Relaxed point defects in SrY2O4 (Pnma)

Each is one defect in a periodic cell, named by the atoms that it adds and removes. Nearby atoms may have rearranged, and its site needn't be the most stable one. Unless it was free, the lattice is the bulk crystal's, which may come from another functional.

Cd in place of one Y atom (CdO48Sr12Y23, charge -1), relaxed in r2SCAN:
84
Lattice="10.0724 0 0 0 10.2278 0 0 0 11.9203" pbc="T T T"
O 1.259 2.561 0.229
O 1.26 5.965 0.222
O 1.258 9.372 0.229
O 4.277 2.567 0.922
O 4.28 5.965 0.92
O 4.277 9.365 0.922
Y 9.291 2.551 1.315
Y 5.81 4.258 1.337
Y 9.291 5.966 1.302
Y 5.808 7.672 1.337
Y 9.291 9.381 1.315
Y 5.785 0.852 1.354
Sr 2.487 4.259 1.787
Sr 2.487 7.673 1.785
Sr 2.428 0.854 1.889
O 7.159 2.554 2.072
O 7.163 5.965 2.062
O 7.158 9.377 2.071
O 9.908 0.853 2.565
O 9.917 4.265 2.553
O 9.917 7.667 2.553
O 4.861 0.852 3.383
O 4.907 4.27 3.396
O 4.906 7.662 3.396
O 2.177 2.631 3.806
O 2.177 9.301 3.805
O 2.121 5.966 3.876
Sr 7.636 0.853 4.188
Sr 7.51 4.269 4.183
Sr 7.511 7.665 4.181
Cd 0.796 0.845 4.648
Y 4.251 2.556 4.644
Y 0.758 4.216 4.608
Y 4.237 5.965 4.649
Y 0.757 7.71 4.608
Y 4.252 9.376 4.645
O 9.222 2.654 5.049
O 9.312 5.966 5.03
O 9.226 9.281 5.049
O 6.288 2.56 5.737
O 6.294 5.966 5.736
O 6.289 9.37 5.736
O 3.8 0.851 6.215
O 3.776 4.262 6.212
O 3.775 7.67 6.211
O 0.768 0.853 6.915
O 0.768 4.258 6.878
O 0.767 7.672 6.878
Y 5.825 0.851 7.267
Y 9.307 2.554 7.275
Y 5.819 4.257 7.278
Y 9.304 5.964 7.274
Y 5.818 7.674 7.279
Y 9.307 9.378 7.276
Sr 2.54 2.545 7.725
Sr 2.54 5.965 7.739
Sr 2.54 9.386 7.725
O 7.953 0.852 8.037
O 7.951 7.666 8.049
O 7.951 4.266 8.05
O 5.191 5.965 8.544
O 5.203 2.554 8.552
O 5.205 9.376 8.553
O 0.146 2.555 9.345
O 0.16 5.966 9.33
O 0.148 9.376 9.344
O 2.913 0.851 9.823
O 2.911 4.261 9.834
O 2.91 7.671 9.833
Sr 7.583 2.554 10.13
Sr 7.583 5.966 10.126
Sr 7.581 9.377 10.129
Y 0.786 0.852 10.606
Y 4.258 2.553 10.589
Y 0.777 4.258 10.595
Y 4.261 5.967 10.584
Y 0.777 7.673 10.597
Y 4.258 9.378 10.59
O 5.786 0.852 11.009
O 5.789 4.262 11
O 5.791 7.669 11
O 8.811 0.851 11.667
O 8.804 4.262 11.665
O 8.804 7.67 11.664

Cd in place of one Y atom (CdO48Sr12Y23, charge +1, atomic moments summing to 1.8 μB), loosely relaxed in r2SCAN:
84
Lattice="10.0724 0 0 0 10.2278 0 0 0 11.9203" pbc="T T T"
O 1.279 2.563 0.24
O 1.277 5.964 0.223
O 1.281 9.364 0.239
O 4.273 2.559 0.923
O 4.287 5.965 0.927
O 4.273 9.37 0.922
Y 9.295 2.571 1.327
Y 5.817 4.262 1.338
Y 9.305 5.965 1.311
Y 5.818 7.668 1.338
Y 9.297 9.356 1.326
Y 5.777 0.85 1.354
Sr 2.476 0.849 1.754
Sr 2.519 4.268 1.805
Sr 2.518 7.661 1.806
O 7.173 2.542 2.058
O 7.177 5.964 2.073
O 7.174 9.387 2.058
O 9.939 0.85 2.545
O 9.943 4.26 2.57
O 9.94 7.669 2.571
O 4.901 0.85 3.404
O 4.896 4.259 3.386
O 4.896 7.67 3.386
O 2.13 2.562 3.872
O 2.135 5.964 3.88
O 2.128 9.368 3.874
Sr 7.512 0.85 4.167
Sr 7.518 4.265 4.18
Sr 7.521 7.663 4.18
Y 0.786 0.852 4.6
Y 0.781 4.262 4.627
Y 0.78 7.666 4.626
Y 4.255 2.556 4.653
Y 4.267 5.965 4.654
Y 4.255 9.372 4.652
O 9.308 2.56 5.012
O 9.331 5.963 5.05
O 9.31 9.369 5.011
O 6.308 2.56 5.735
O 6.31 5.963 5.739
O 6.309 9.369 5.735
O 3.761 0.849 6.2
O 3.766 4.262 6.203
O 3.767 7.667 6.204
O 0.724 0.849 6.852
O 0.736 4.232 6.904
O 0.734 7.693 6.902
Y 9.264 2.536 7.24
Y 9.263 9.39 7.24
Y 5.804 0.85 7.27
Y 5.807 4.259 7.286
Y 9.288 5.964 7.306
Y 5.807 7.669 7.285
Sr 2.526 2.541 7.748
Sr 2.553 5.965 7.744
Sr 2.525 9.387 7.75
O 7.94 0.85 8.038
O 7.951 4.248 8.061
O 7.95 7.68 8.063
O 5.174 2.545 8.546
O 5.18 5.964 8.545
O 5.176 9.383 8.547
O 0.163 2.527 9.321
O 0.162 5.964 9.346
O 0.164 9.4 9.319
O 2.894 0.852 9.832
O 2.909 4.255 9.839
O 2.911 7.673 9.841
Sr 7.576 2.562 10.113
Sr 7.576 5.964 10.145
Sr 7.574 9.368 10.113
Cd 0.798 0.85 10.644
Y 4.271 2.574 10.592
Y 0.796 4.265 10.607
Y 4.261 5.962 10.59
Y 0.796 7.665 10.607
Y 4.27 9.356 10.592
O 5.811 0.851 11.009
O 5.795 4.258 11.002
O 5.793 7.669 11.002
O 8.798 0.851 11.643
O 8.827 4.25 11.676
O 8.827 7.678 11.675

Cd in place of one Y atom (CdO48Sr12Y23, charge +3), loosely relaxed in r2SCAN:
84
Lattice="10.0724 0 0 0 10.2278 0 0 0 11.9203" pbc="T T T"
O 1.267 2.534 0.207
O 1.27 5.951 0.192
O 1.275 9.355 0.209
O 4.311 2.544 0.921
O 4.293 5.947 0.914
O 4.266 9.381 0.938
Y 5.837 0.836 1.323
Y 9.312 2.552 1.329
Y 5.847 4.242 1.322
Y 9.313 5.954 1.322
Y 5.803 7.663 1.33
Y 9.3 9.337 1.301
Sr 2.497 7.597 1.643
Sr 2.483 0.906 1.695
Sr 2.517 4.313 1.661
O 7.192 2.535 2.081
O 7.183 5.982 2.093
O 7.181 9.335 2.09
O 0.055 7.691 2.547
O 10.037 0.791 2.609
O 9.949 4.251 2.581
O 5.015 0.822 3.423
O 4.958 4.26 3.395
O 4.773 7.699 3.365
O 2.238 2.739 3.463
O 2.095 5.921 3.915
Sr 7.49 0.848 4.158
Sr 7.504 4.26 4.166
Sr 7.458 7.623 4.164
O 2.336 1.55 4.318
Y 0.757 4.175 4.636
Y 4.225 5.952 4.632
Cd 0.399 0.729 4.722
Y 4.376 2.551 4.664
Y 0.671 7.47 4.672
Y 4.423 9.396 4.738
O 9.222 2.581 5.028
O 9.318 5.907 5.018
O 9.233 9.204 5.029
O 6.267 5.964 5.733
O 6.317 9.337 5.728
O 6.317 2.528 5.764
O 3.724 7.701 6.143
O 3.744 4.197 6.158
O 3.852 0.76 6.269
O 0.699 0.776 6.883
O 0.716 4.21 6.869
O 0.711 7.605 6.892
Y 9.232 2.537 7.304
Y 5.794 4.241 7.29
Y 9.258 5.9 7.335
Y 5.791 7.624 7.314
Y 9.239 9.283 7.328
Y 5.832 0.834 7.363
Sr 2.528 2.499 7.715
Sr 2.515 5.905 7.738
Sr 2.535 9.319 7.756
O 7.947 0.801 8.077
O 7.912 4.219 8.073
O 7.907 7.615 8.077
O 5.126 5.938 8.525
O 5.177 2.546 8.555
O 5.188 9.336 8.567
O 0.145 2.512 9.306
O 0.117 5.93 9.337
O 0.144 9.356 9.313
O 2.898 0.832 9.827
O 2.891 4.239 9.832
O 2.892 7.651 9.832
Sr 7.562 2.544 10.17
Sr 7.566 5.943 10.173
Sr 7.546 9.351 10.163
Y 0.775 0.826 10.585
Y 4.24 2.543 10.58
Y 0.766 4.226 10.575
Y 4.243 5.945 10.572
Y 0.766 7.639 10.567
Y 4.23 9.359 10.593
O 5.79 0.828 10.988
O 5.785 4.249 10.993
O 5.775 7.656 11.009
O 8.821 0.829 11.736
O 8.817 4.239 11.725
O 8.819 7.651 11.705

Cd in place of one Y atom (CdO48Sr12Y23, atomic moments summing to 0.9 μB), loosely relaxed in r2SCAN:
84
Lattice="10.0724 0 0 0 10.2278 0 0 0 11.9203" pbc="T T T"
O 1.258 2.562 0.229
O 1.259 5.966 0.214
O 1.258 9.369 0.23
O 4.276 2.564 0.924
O 4.275 5.965 0.921
O 4.277 9.368 0.924
Y 5.79 0.853 1.349
Y 9.287 2.571 1.302
Y 5.804 4.26 1.335
Y 9.293 5.966 1.307
Y 5.803 7.67 1.335
Y 9.287 9.36 1.302
Sr 2.489 4.257 1.78
Sr 2.49 7.674 1.778
Sr 2.46 0.851 1.882
O 7.164 2.557 2.072
O 7.166 5.965 2.067
O 7.164 9.375 2.072
O 9.925 0.851 2.582
O 9.921 4.262 2.562
O 9.92 7.669 2.562
O 4.866 0.853 3.386
O 4.904 4.264 3.398
O 4.906 7.667 3.399
O 2.16 2.601 3.832
O 2.163 9.325 3.825
O 2.12 5.964 3.881
Sr 7.575 0.853 4.18
Sr 7.504 4.275 4.17
Sr 7.506 7.658 4.167
Cd 0.739 0.85 4.616
Y 4.253 2.553 4.65
Y 0.771 4.235 4.61
Y 4.244 5.965 4.649
Y 0.774 7.696 4.609
Y 4.252 9.378 4.648
O 9.229 2.607 5.049
O 9.317 5.965 5.03
O 9.234 9.326 5.047
O 6.304 2.559 5.734
O 6.3 5.966 5.734
O 6.307 9.373 5.735
O 3.801 0.852 6.223
O 3.772 4.26 6.21
O 3.773 7.67 6.209
O 0.763 0.852 6.869
O 0.752 4.251 6.872
O 0.75 7.68 6.872
Y 5.819 0.851 7.282
Y 9.276 2.577 7.29
Y 5.814 4.262 7.28
Y 9.3 5.965 7.276
Y 5.814 7.671 7.279
Y 9.276 9.355 7.289
Sr 2.558 2.562 7.731
Sr 2.539 5.965 7.739
Sr 2.557 9.369 7.73
O 7.958 0.852 8.043
O 7.947 4.264 8.055
O 7.949 7.667 8.053
O 5.194 5.966 8.544
O 5.205 2.557 8.552
O 5.205 9.373 8.552
O 0.17 2.537 9.319
O 0.156 5.966 9.329
O 0.172 9.395 9.317
O 2.914 0.852 9.82
O 2.912 4.26 9.831
O 2.911 7.672 9.83
Sr 7.57 2.553 10.14
Sr 7.575 5.966 10.132
Sr 7.57 9.379 10.138
Y 0.802 0.853 10.622
Y 4.26 2.553 10.592
Y 0.784 4.259 10.588
Y 4.263 5.967 10.586
Y 0.785 7.672 10.589
Y 4.259 9.378 10.592
O 5.794 0.851 11.007
O 5.793 4.262 11
O 5.793 7.67 11.001
O 8.821 0.851 11.691
O 8.812 4.254 11.668
O 8.812 7.678 11.67

Cd in place of one Y atom (CdO48Sr12Y23, charge +2, atomic moments summing to 0.9 μB), loosely relaxed in r2SCAN:
84
Lattice="10.0724 0 0 0 10.2278 0 0 0 11.9203" pbc="T T T"
O 1.27 2.537 0.209
O 1.268 5.951 0.196
O 1.275 9.355 0.207
O 4.303 2.546 0.921
O 4.283 5.949 0.914
O 4.261 9.378 0.933
Y 5.825 0.833 1.323
Y 9.31 2.549 1.323
Y 5.837 4.243 1.328
Y 9.308 5.955 1.315
Y 5.796 7.665 1.333
Y 9.3 9.343 1.289
Sr 2.493 7.602 1.64
Sr 2.477 0.908 1.696
Sr 2.514 4.311 1.661
O 7.188 2.533 2.079
O 7.18 5.985 2.095
O 7.181 9.336 2.092
O 0.048 7.692 2.549
O 10.032 0.793 2.588
O 9.933 4.253 2.581
O 5.014 0.822 3.43
O 4.961 4.263 3.406
O 4.763 7.702 3.369
O 2.232 2.747 3.463
O 2.092 5.92 3.917
Sr 7.489 0.848 4.157
Sr 7.498 4.252 4.163
Sr 7.453 7.622 4.162
O 2.333 1.564 4.333
Y 0.75 4.169 4.628
Y 4.227 5.951 4.631
Cd 0.398 0.726 4.713
Y 4.368 2.548 4.661
Y 0.668 7.462 4.673
Y 4.426 9.4 4.742
O 9.223 2.584 5.036
O 9.311 5.908 5.021
O 9.234 9.2 5.034
O 6.27 5.963 5.727
O 6.322 9.333 5.724
O 6.313 2.527 5.757
O 3.745 4.201 6.164
O 3.725 7.701 6.152
O 3.852 0.752 6.277
O 0.706 0.774 6.898
O 0.721 4.208 6.867
O 0.719 7.604 6.891
Y 9.231 2.536 7.306
Y 5.794 4.24 7.286
Y 9.266 5.898 7.336
Y 5.793 7.622 7.314
Y 9.242 9.281 7.333
Y 5.825 0.835 7.366
Sr 2.542 2.498 7.713
Sr 2.522 5.908 7.739
Sr 2.546 9.319 7.764
O 7.952 0.798 8.067
O 7.915 4.222 8.069
O 7.912 7.61 8.073
O 5.129 5.935 8.517
O 5.181 2.547 8.551
O 5.2 9.33 8.564
O 0.146 2.515 9.306
O 0.121 5.928 9.337
O 0.148 9.354 9.314
O 2.899 0.835 9.825
O 2.893 4.241 9.83
O 2.896 7.648 9.836
Sr 7.566 2.539 10.172
Sr 7.565 5.944 10.18
Sr 7.546 9.353 10.165
Y 0.773 0.825 10.587
Y 4.249 2.544 10.58
Y 0.768 4.222 10.579
Y 4.254 5.944 10.571
Y 0.766 7.644 10.571
Y 4.241 9.364 10.59
O 5.792 0.831 10.994
O 5.794 4.249 10.998
O 5.778 7.653 11.014
O 8.82 0.831 11.721
O 8.816 4.241 11.719
O 8.817 7.649 11.698
